Computed properties of Zr3SiP (Cmcm)

This crystal was modelled from Zr3SiN (Cmcm; itself a constructed crystal) by replacing N by P.

Structure relaxed by r2SCAN in our DFT code. Relaxed separately: the hybrid HSE06 (our DFT code), PBEsol (our DFT code) and the machine-learned potential PET-OMat-S.

Computing times, on virtual CPUs of a shared AMD EPYC server
Method | k-points | One run
r2SCAN (our DFT code) | 9×9×4 | 77 s on 1 CPU
r2SCAN (VASP) | 9×9×4 | not given
PBEsol (our DFT code) | 9×9×4 | 46 s on 1 CPU
r2SCAN (our DFT code, second run) | 9×9×4 | 55 s on 1 CPU
MGGAC (VASP) | 9×9×4 | not given
HSE06 (our DFT code) | 9×9×4 | 51 s on 8 CPUs
HISS (our DFT code) | 9×9×4 | 54 s on 8 CPUs
PET-OMat-S | n/a | under 1 s on 1 CPU
One run is the wall time to compute the 10-atom cell from scratch, at fixed geometry with those k-points, plus any analysis of its bands, orbitals and charges, which differs between methods.

The formation energy's elemental references include orthorhombic P. HSE06 tends to make a metal's bands too wide and its moments too large, so a GGA is often nearer to measurement. The density of states is a broadened average over interpolated bands, and can be 20% or more from the value at the Fermi level itself.

The crystal is orthorhombic (Cmcm). Its primitive cell in fractional coordinates:
a, b, c = 6.073, 6.073, 9.259 Å; α, β, γ = 90°, 90°, 144.48°
P 0 0 0
P 0 0 0.5
Si 0.2543 0.7457 0.25
Si 0.7457 0.2543 0.75
Zr 0.9244 0.0756 0.25
Zr 0.0756 0.9244 0.75
Zr 0.6438 0.3562 0.0636
Zr 0.3562 0.6438 0.9364
Zr 0.3562 0.6438 0.5636
Zr 0.6438 0.3562 0.4364

At 0 K, PBEsol finds no imaginary vibration at the zone centre, though PET-OMat-S finds it unstable, with imaginary vibration in a supercell of 40 atoms (down to 45i cm⁻¹).

Property | r2SCAN | HSE06 | PBEsol | PET-OMat-S
Formation energy (eV/atom) | −1.045 | −1.077 | −1.019 | −0.963
Volume per atom (Å³) | 19.84 | 19.58 | 19.19 | 19.84
Bulk modulus (GPa) | n/a | n/a | 127 | 110
Density of states at E_F (states/eV per atom) | 0.67 | 0.50 | 0.69 | n/a
Shear modulus (GPa) | n/a | n/a | 47 | 37
Debye temperature from elasticity (K) | n/a | n/a | 355 | 318
Highest phonon at Γ (cm⁻¹) | n/a | n/a | 482 | 459

It has no band gap in r2SCAN, and the states at the Fermi level are mainly Zr d. It has none in HSE06 or HISS either.